Relaxed surfaces of NbW2MoB4 (Amm2)

Miller indices refer to the conventional cell with roughly a = 6.2 Å, b = 3.2 Å, c = 8.6 Å. A slab's termination, or an adsorbate's site, needn't be the most stable one. Unless it was free, the lattice is the bulk crystal's, which may come from another functional.

A (211) slab with OH added as an adsorbate (B32HMo8Nb8OW16), relaxed in RPBE with the first 32 atoms held:
66
Lattice="-2.345 8.6779 0 -9.1952 0 0 0 0 22.1165" pbc="T T F"
B -8.021 0.695 6.171
B -3.423 0.695 6.171
B -6.887 5.058 6.16
B -2.29 5.058 6.16
B -7.973 6.458 6.435
B -3.376 6.458 6.435
B -9.138 2.065 6.479
B -4.54 2.065 6.479
W -6.891 2.702 6.483
W -2.293 2.702 6.483
W -10.341 7.07 6.505
W -5.743 7.07 6.505
Nb -9.184 4.455 6.745
Nb -4.586 4.455 6.745
Mo -5.723 0.094 6.806
Mo -1.125 0.094 6.806
B -8.084 3.007 8.309
B -3.486 3.007 8.309
B -6.959 7.346 8.308
B -2.361 7.346 8.308
W -7.978 0.647 8.473
W -3.38 0.647 8.473
W -6.851 5.019 8.504
W -2.254 5.019 8.504
Nb -5.721 2.394 8.944
Nb -1.123 2.394 8.944
Mo -9.183 6.73 8.946
Mo -4.586 6.73 8.946
B -5.582 0.034 9.124
B -0.984 0.034 9.124
B -9.053 4.389 9.14
B -4.456 4.389 9.14
B -9.202 0.919 10.503
B -4.608 0.919 10.509
B -8.088 5.26 10.506
B -3.476 5.258 10.507
W -7.965 2.925 10.671
W -3.368 2.929 10.68
W -6.86 7.244 10.685
W -2.235 7.243 10.666
Nb -6.877 0.287 11.072
Nb -2.264 0.289 11.061
Mo -5.721 4.636 11.058
Mo -10.316 4.655 11.065
B -5.599 2.318 11.277
B -1.006 2.31 11.267
B -9.102 6.634 11.338
B -4.467 6.627 11.296
W -9.108 0.886 12.759
W -4.513 0.88 12.766
W -7.996 5.156 12.754
W -3.371 5.161 12.757
B -8.123 7.545 12.877
B -3.499 7.556 12.875
Mo -6.81 2.599 13.101
Mo -2.196 2.588 13.097
B -9.15 3.186 13.12
B -4.563 3.192 13.057
Nb -5.728 6.887 13.223
B -6.759 0.338 13.389
B -2.182 0.294 13.402
B -10.25 4.534 13.383
B -5.638 4.558 13.412
Nb -10.345 6.92 13.568
O -10.486 7.084 15.471
H -10.552 7.81 16.106

A (211) slab with OH added as an adsorbate (B32HMo8Nb8OW16), relaxed in RPBE with the first 32 atoms held:
66
Lattice="-2.345 8.6779 0 -9.1952 0 0 0 0 22.1165" pbc="T T F"
B -8.021 0.695 6.171
B -3.423 0.695 6.171
B -6.887 5.058 6.16
B -2.29 5.058 6.16
B -7.973 6.458 6.435
B -3.376 6.458 6.435
B -9.138 2.065 6.479
B -4.54 2.065 6.479
W -6.891 2.702 6.483
W -2.293 2.702 6.483
W -10.341 7.07 6.505
W -5.743 7.07 6.505
Nb -9.184 4.455 6.745
Nb -4.586 4.455 6.745
Mo -5.723 0.094 6.806
Mo -1.125 0.094 6.806
B -8.084 3.007 8.309
B -3.486 3.007 8.309
B -6.959 7.346 8.308
B -2.361 7.346 8.308
W -7.978 0.647 8.473
W -3.38 0.647 8.473
W -6.851 5.019 8.504
W -2.254 5.019 8.504
Nb -5.721 2.394 8.944
Nb -1.123 2.394 8.944
Mo -9.183 6.73 8.946
Mo -4.586 6.73 8.946
B -5.582 0.034 9.124
B -0.984 0.034 9.124
B -9.053 4.389 9.14
B -4.456 4.389 9.14
B -9.202 0.922 10.503
B -4.607 0.918 10.49
B -8.074 5.26 10.507
B -3.485 5.251 10.502
W -7.962 2.933 10.679
W -3.361 2.926 10.679
W -6.839 7.241 10.672
W -2.252 7.243 10.673
Nb -6.869 0.285 11.056
Nb -2.269 0.292 11.123
Mo -10.312 4.634 11.056
Mo -5.721 4.636 11.054
B -5.606 2.314 11.262
B -0.992 2.306 11.286
B -9.086 6.625 11.281
B -4.481 6.628 11.31
W -4.551 0.909 12.728
W -9.079 0.886 12.761
W -3.376 5.143 12.753
W -7.971 5.187 12.76
B -3.448 7.522 12.768
B -8.065 7.573 12.963
Mo -6.8 2.599 13.096
Mo -2.212 2.589 13.101
B -9.164 3.195 13.059
B -4.55 3.198 13.122
Nb -10.302 6.889 13.232
Nb -5.698 6.891 13.299
B -6.779 0.305 13.407
B -10.25 4.555 13.405
B -5.649 4.558 13.408
B -2.105 0.266 13.609
O -4.87 8.259 14.91
H -3.155 0.156 15.381

A (211) slab with N2 added as an adsorbate (B32Mo8N2Nb8W16), relaxed in RPBE with the first 32 atoms held:
66
Lattice="-2.345 8.6779 0 -9.1952 0 0 0 0 22.1165" pbc="T T F"
B -6.773 0.297 6.176
B -2.176 0.297 6.176
B -10.249 4.553 6.183
B -5.651 4.553 6.183
Nb -10.301 6.895 6.384
Nb -5.703 6.895 6.384
Mo -6.804 2.591 6.501
Mo -2.206 2.591 6.501
B -9.157 3.195 6.534
B -4.56 3.195 6.534
B -8.066 7.562 6.625
B -3.468 7.562 6.625
W -9.1 0.869 6.84
W -4.502 0.869 6.84
W -7.977 5.17 6.85
W -3.379 5.17 6.85
B -5.582 2.295 8.308
B -0.984 2.295 8.308
B -9.053 6.617 8.324
B -4.456 6.617 8.324
Nb -6.847 0.299 8.505
Nb -2.25 0.299 8.505
Mo -10.31 4.636 8.502
Mo -5.712 4.636 8.502
W -7.978 2.925 8.944
W -3.38 2.925 8.944
W -6.851 7.231 8.976
W -2.254 7.231 8.976
B -9.21 0.912 9.14
B -4.612 0.912 9.14
B -8.085 5.252 9.14
B -3.488 5.252 9.14
B -5.611 0.023 10.541
B -1.007 0.024 10.542
B -9.062 4.386 10.535
B -4.468 4.39 10.532
Nb -5.724 2.389 10.691
Nb -1.127 2.389 10.703
Mo -9.191 6.709 10.706
Mo -4.594 6.71 10.707
W -7.964 0.68 11.089
W -3.376 0.66 11.068
W -6.843 4.998 11.076
W -2.242 5.011 11.063
B -8.064 3.01 11.273
B -3.472 3.009 11.268
B -6.945 7.334 11.25
B -2.343 7.337 11.253
Mo -5.715 0.059 12.794
Mo -1.12 0.074 12.806
Nb -9.191 4.445 12.885
Nb -4.584 4.447 12.879
B -9.152 2.048 13.126
B -4.532 2.048 13.068
W -2.295 2.699 13.118
W -10.353 7.068 13.096
W -5.758 7.069 13.093
W -6.9 2.706 13.207
B -7.993 6.456 13.218
B -3.387 6.45 13.205
B -8.04 0.667 13.412
B -3.417 0.685 13.401
B -6.891 5.079 13.433
B -2.298 5.05 13.44
N -6.687 2.631 15.323
N -6.615 2.592 16.442

A (211) slab with N2 added as an adsorbate (B32Mo8N2Nb8W16), relaxed in RPBE with the first 32 atoms held:
66
Lattice="-2.345 8.6779 0 -9.1952 0 0 0 0 22.1165" pbc="T T F"
B -8.021 0.695 6.171
B -3.423 0.695 6.171
B -6.887 5.058 6.16
B -2.29 5.058 6.16
B -7.973 6.458 6.435
B -3.376 6.458 6.435
B -9.138 2.065 6.479
B -4.54 2.065 6.479
W -6.891 2.702 6.483
W -2.293 2.702 6.483
W -10.341 7.07 6.505
W -5.743 7.07 6.505
Nb -9.184 4.455 6.745
Nb -4.586 4.455 6.745
Mo -5.723 0.094 6.806
Mo -1.125 0.094 6.806
B -8.084 3.007 8.309
B -3.486 3.007 8.309
B -6.959 7.346 8.308
B -2.361 7.346 8.308
W -7.978 0.647 8.473
W -3.38 0.647 8.473
W -6.851 5.019 8.504
W -2.254 5.019 8.504
Nb -5.721 2.394 8.944
Nb -1.123 2.394 8.944
Mo -9.183 6.73 8.946
Mo -4.586 6.73 8.946
B -5.582 0.034 9.124
B -0.984 0.034 9.124
B -9.053 4.389 9.14
B -4.456 4.389 9.14
B -9.199 0.918 10.515
B -4.6 0.917 10.513
B -8.076 5.259 10.513
B -3.475 5.26 10.512
W -7.968 2.926 10.683
W -3.363 2.923 10.672
W -6.84 7.247 10.667
W -2.243 7.247 10.666
Nb -6.861 0.29 11.069
Nb -2.259 0.302 11.078
Mo -10.328 4.621 11.075
Mo -5.719 4.636 11.055
B -5.588 2.315 11.276
B -0.994 2.311 11.288
B -9.09 6.622 11.271
B -4.493 6.625 11.269
W -9.098 0.876 12.779
W -4.515 0.873 12.776
W -7.985 5.184 12.766
W -3.386 5.195 12.761
B -4.568 3.205 13.025
B -8.061 7.572 13.019
B -3.462 7.573 13.036
Mo -6.806 2.591 13.092
B -9.151 3.207 13.054
Mo -2.207 2.589 13.177
Nb -10.302 6.899 13.219
Nb -5.703 6.896 13.222
B -6.771 0.306 13.422
B -2.188 0.282 13.417
B -10.235 4.578 13.408
B -5.661 4.559 13.399
N -2.375 2.667 15.338
N -2.437 2.712 16.453
